Relaxed structures: Pm-3m NdZn(110) on P-6m2 InSe(0001)

4 cells of NdZn(110) on 5 of InSe(0001), with [001] along [1-100]; the film is strained by −2.6% and −4.5% in the plane and +4.2% along its normal. The learned potential PET-MAD placed the film on the substrate, for up to three pairs of terminations. DFT then relaxed up to 6 Å on each side of the interface, with the rest of the substrate held and the rest of the film rigid, and the same atoms of each slab alone.

The interface (40 In, 20 Nd, 40 Se and 20 Zn atoms), relaxed in r2SCAN+rVV10:
120
Lattice="0 6.9732 0 -10.0649 -3.4866 0 0 0 60.48" pbc="T T F"
Se -10.06 -3.48 7.681
Se -8.047 0.007 7.681
Se -4.021 0.007 7.681
Se -6.034 3.493 7.681
Se -2.008 3.493 7.681
In -10.06 -1.156 8.952
In -6.034 -1.156 8.952
In -8.047 2.331 8.952
In -4.021 2.331 8.952
In -2.008 5.817 8.952
In -6.039 -1.162 11.742
In -8.052 2.324 11.742
In -4.026 2.324 11.742
In 0 2.324 11.742
In -2.013 5.811 11.742
Se -8.052 0 13.01
Se -4.026 0 13.01
Se 0 0 13.01
Se -6.039 3.487 13.01
Se -2.013 3.487 13.01
Se -8.052 -2.324 16.131
Se -6.039 1.162 16.131
Se -2.013 1.162 16.131
Se -4.026 4.649 16.131
Se 0 4.649 16.131
In -8.052 0 17.399
In -4.026 0 17.399
In 0 0 17.399
In -6.039 3.487 17.399
In -2.013 3.487 17.399
In -8.052 0 20.187
In -4.026 0 20.187
In 0 0 20.187
In -6.039 3.487 20.187
In -2.013 3.487 20.187
Se -8.052 -2.324 21.455
Se -6.039 1.162 21.455
Se -2.013 1.162 21.455
Se -4.026 4.649 21.455
Se 0 4.649 21.455
Se -8.052 0 24.577
Se -4.026 0 24.577
Se 0 0 24.577
Se -6.039 3.487 24.577
Se -2.013 3.487 24.577
In -6.039 -1.162 25.844
In -8.052 2.324 25.844
In -4.026 2.324 25.844
In 0 2.324 25.844
In -2.013 5.811 25.844
In -6.039 -1.162 28.632
In -8.052 2.324 28.632
In -4.026 2.324 28.632
In 0 2.324 28.632
In -2.013 5.811 28.632
Se -8.052 0 29.9
Se -4.026 0 29.9
Se 0 0 29.9
Se -6.039 3.487 29.9
Se -2.013 3.487 29.9
Se -8.052 -2.324 33.022
Se -6.039 1.162 33.022
Se -2.013 1.162 33.022
Se -4.026 4.649 33.022
Se 0 4.649 33.022
In -4.007 0.004 34.169
In -2.017 3.518 34.243
In -8.055 0.005 34.267
In -10.041 -3.467 34.434
In -6.051 3.486 34.361
In -2.067 2.753 36.91
In -4.1 -0.463 36.988
In -8.423 -0.339 37.043
In -6.903 3.242 37.1
In -9.743 -2.922 37.295
Se -0.349 4.763 37.943
Se -4.413 4.035 38.149
Se -6.214 0.677 38.294
Se -2.758 0.324 39.274
Nd -0.809 2.509 39.822
Se -8.154 -1.582 40.429
Nd -5.217 -1.286 40.519
Nd -0.024 6.182 40.46
Nd -4.763 2.149 40.565
Zn -7.719 0.857 41.391
Zn -7.265 3.381 41.492
Zn -2.543 4.285 41.532
Zn -2.633 0.133 41.719
Zn -0.25 4.269 42.995
Zn -5.263 0.374 43.247
Zn -5.28 3.909 43.199
Zn -0.316 0.111 43.444
Nd -7.988 -1.369 43.5
Nd -2.578 2.22 43.775
Nd -7.709 2.088 44.003
Nd -2.915 5.58 44.064
Nd -5.284 -1.371 46.457
Zn -7.8 0.372 46.457
Zn -2.768 0.372 46.457
Nd -5.284 2.115 46.457
Nd -0.252 2.115 46.457
Zn -7.8 3.858 46.457
Zn -2.768 3.858 46.457
Nd -0.252 5.602 46.457
Nd -7.803 -1.378 49.073
Nd -7.803 2.109 49.073
Nd -2.77 2.109 49.073
Nd -2.77 5.595 49.073
Zn -5.288 0.373 49.642
Zn -0.255 0.373 49.642
Zn -5.288 3.859 49.642
Zn -0.255 3.859 49.642
Zn -7.811 0.375 51.65
Zn -2.778 0.375 51.65
Zn -7.811 3.862 51.65
Zn -2.778 3.862 51.65
Nd -5.294 -1.366 52.23
Nd -5.294 2.121 52.23
Nd -0.262 2.121 52.23
Nd -0.262 5.607 52.23

The strained slab of Pm-3m NdZn(110) alone (20 Nd and 20 Zn atoms), relaxed in r2SCAN+rVV10:
40
Lattice="0 6.9732 0 -10.0649 -3.4866 0 0 0 25.6" pbc="T T F"
Nd -5.147 -1.176 7.303
Nd -5.101 2.309 7.293
Nd -0.093 2.309 7.335
Nd -0.1 5.797 7.299
Zn -2.62 0.538 7.718
Zn -7.634 0.596 7.718
Zn -7.633 4.025 7.725
Zn -2.62 4.08 7.718
Zn -5.13 0.579 9.832
Zn -5.134 4.039 9.831
Zn -0.097 0.528 9.855
Zn -0.101 4.091 9.853
Nd -2.601 2.308 10.25
Nd -7.658 -1.174 10.252
Nd -7.633 2.305 10.269
Nd -2.629 5.795 10.267
Nd -5.125 -1.178 12.815
Zn -7.641 0.565 12.815
Zn -2.609 0.565 12.815
Nd -5.125 2.309 12.815
Nd -0.092 2.309 12.815
Zn -7.641 4.052 12.815
Zn -2.609 4.052 12.815
Nd -0.092 5.795 12.815
Nd -7.644 -1.184 15.431
Nd -7.644 2.302 15.431
Nd -2.611 2.302 15.431
Nd -2.611 5.789 15.431
Zn -5.129 0.566 16.001
Zn -0.096 0.566 16.001
Zn -5.129 4.053 16.001
Zn -0.096 4.053 16.001
Zn -7.652 0.569 18.008
Zn -2.619 0.569 18.008
Zn -7.652 4.055 18.008
Zn -2.619 4.055 18.008
Nd -5.135 -1.172 18.589
Nd -5.135 2.314 18.589
Nd -0.103 2.314 18.589
Nd -0.103 5.801 18.589
